Relaxed structures: LaMnNP

Biaxial strain was applied to LaMnNP in the (001) plane. Positive strain is tensile. Indices refer to the conventional cell of the ordered crystal (P4/nmm). The atoms and the rest of the lattice relaxed, so that the only stress is the imposed one.

LaMnNP (P4/nmm), spin-polarized, relaxed in LDA (our DFT code) (doubtful):
{"group": "P4/nmm", "origin": 2, "cell": {"a": 3.761, "c": 7.981}, "sites": [["La", "2c", 0.25, 0.25, 0.667], ["Mn", "2a", 0.25, 0.75, 0], ["N", "2c", 0.25, 0.25, 0.3578], ["P", "2c", 0.25, 0.25, 0.1422]]}

LaMnNP (P4/nmm), spin-polarized, relaxed in r2SCAN (our DFT code) (doubtful):
{"group": "P4/nmm", "origin": 2, "cell": {"a": 3.787, "c": 8.358}, "sites": [["La", "2c", 0.25, 0.25, 0.6648], ["Mn", "2a", 0.25, 0.75, 0], ["N", "2c", 0.25, 0.25, 0.3633], ["P", "2c", 0.25, 0.25, 0.1562]]}

LaMnNP (P4/nmm), -1.5% biaxial strain in the (001) plane, spin-polarized, relaxed in PBEsol (VASP):
{"group": "P4/nmm", "origin": 2, "cell": {"a": 3.709, "c": 8.267}, "sites": [["La", "2c", 0.25, 0.25, 0.6652], ["Mn", "2a", 0.25, 0.75, 0], ["N", "2c", 0.25, 0.25, 0.3624], ["P", "2c", 0.25, 0.25, 0.1534]]}

LaMnNP (P4/nmm), -1.5% biaxial strain in the (001) plane, spin-polarized, relaxed in LDA (our DFT code) (doubtful):
{"group": "P4/nmm", "origin": 2, "cell": {"a": 3.704, "c": 8.065}, "sites": [["La", "2c", 0.25, 0.25, 0.6666], ["Mn", "2a", 0.25, 0.75, 0], ["N", "2c", 0.25, 0.25, 0.3576], ["P", "2c", 0.25, 0.25, 0.144]]}

LaMnNP (P4/nmm), -1.5% biaxial strain in the (001) plane, spin-polarized, relaxed in r2SCAN (our DFT code):
{"group": "P4/nmm", "origin": 2, "cell": {"a": 3.73, "c": 8.429}, "sites": [["La", "2c", 0.25, 0.25, 0.6649], ["Mn", "2a", 0.25, 0.75, 0], ["N", "2c", 0.25, 0.25, 0.3626], ["P", "2c", 0.25, 0.25, 0.1567]]}

LaMnNP (P4/nmm), +1.5% biaxial strain in the (001) plane, spin-polarized, relaxed in PBEsol (VASP):
{"group": "P4/nmm", "origin": 2, "cell": {"a": 3.822, "c": 8.063}, "sites": [["La", "2c", 0.25, 0.25, 0.6664], ["Mn", "2a", 0.25, 0.75, 0], ["N", "2c", 0.25, 0.25, 0.3611], ["P", "2c", 0.25, 0.25, 0.1469]]}

LaMnNP (P4/nmm), +1.5% biaxial strain in the (001) plane, spin-polarized, relaxed in LDA (our DFT code) (doubtful):
{"group": "P4/nmm", "origin": 2, "cell": {"a": 3.817, "c": 7.898}, "sites": [["La", "2c", 0.25, 0.25, 0.6675], ["Mn", "2a", 0.25, 0.75, 0], ["N", "2c", 0.25, 0.25, 0.358], ["P", "2c", 0.25, 0.25, 0.1404]]}

LaMnNP (P4/nmm), +1.5% biaxial strain in the (001) plane, spin-polarized, relaxed in r2SCAN (our DFT code) (doubtful):
{"group": "P4/nmm", "origin": 2, "cell": {"a": 3.844, "c": 8.292}, "sites": [["La", "2c", 0.25, 0.25, 0.6648], ["Mn", "2a", 0.25, 0.75, 0], ["N", "2c", 0.25, 0.25, 0.364], ["P", "2c", 0.25, 0.25, 0.1558]]}

LaMnNP (P4/nmm), +3% biaxial strain in the (001) plane, spin-polarized, relaxed in PBEsol (VASP):
{"group": "P4/nmm", "origin": 2, "cell": {"a": 3.879, "c": 7.912}, "sites": [["La", "2c", 0.25, 0.25, 0.6681], ["Mn", "2a", 0.25, 0.75, 0], ["N", "2c", 0.25, 0.25, 0.3591], ["P", "2c", 0.25, 0.25, 0.1407]]}

LaMnNP (P4/nmm), +3% biaxial strain in the (001) plane, spin-polarized, relaxed in LDA (our DFT code):
{"group": "P4/nmm", "origin": 2, "cell": {"a": 3.873, "c": 7.816}, "sites": [["La", "2c", 0.25, 0.25, 0.6682], ["Mn", "2a", 0.25, 0.75, 0], ["N", "2c", 0.25, 0.25, 0.3581], ["P", "2c", 0.25, 0.25, 0.1384]]}

LaMnNP (P4/nmm), +3% biaxial strain in the (001) plane, spin-polarized, relaxed in r2SCAN (our DFT code) (doubtful):
{"group": "P4/nmm", "origin": 2, "cell": {"a": 3.901, "c": 8.23}, "sites": [["La", "2c", 0.25, 0.25, 0.6648], ["Mn", "2a", 0.25, 0.75, 0], ["N", "2c", 0.25, 0.25, 0.3648], ["P", "2c", 0.25, 0.25, 0.1554]]}

LaMnNP (P4/nmm), +3% biaxial strain in the (001) plane, other dimensions held, spin-polarized, relaxed in PBEsol (VASP):
{"group": "P4/nmm", "origin": 2, "cell": {"a": 3.879, "c": 8.174}, "sites": [["La", "2c", 0.25, 0.25, 0.6657], ["Mn", "2a", 0.25, 0.75, 0], ["N", "2c", 0.25, 0.25, 0.3602], ["P", "2c", 0.25, 0.25, 0.1475]]}

LaMnNP (P4/nmm), +3% biaxial strain in the (001) plane, other dimensions held, spin-polarized, relaxed in LDA (our DFT code) (doubtful):
{"group": "P4/nmm", "origin": 2, "cell": {"a": 3.873, "c": 7.981}, "sites": [["La", "2c", 0.25, 0.25, 0.6673], ["Mn", "2a", 0.25, 0.75, 0], ["N", "2c", 0.25, 0.25, 0.3564], ["P", "2c", 0.25, 0.25, 0.1393]]}

LaMnNP (P4/nmm), +3% biaxial strain in the (001) plane, other dimensions held, spin-polarized, relaxed in r2SCAN (our DFT code) (doubtful):
{"group": "P4/nmm", "origin": 2, "cell": {"a": 3.901, "c": 8.358}, "sites": [["La", "2c", 0.25, 0.25, 0.6644], ["Mn", "2a", 0.25, 0.75, 0], ["N", "2c", 0.25, 0.25, 0.3635], ["P", "2c", 0.25, 0.25, 0.1557]]}
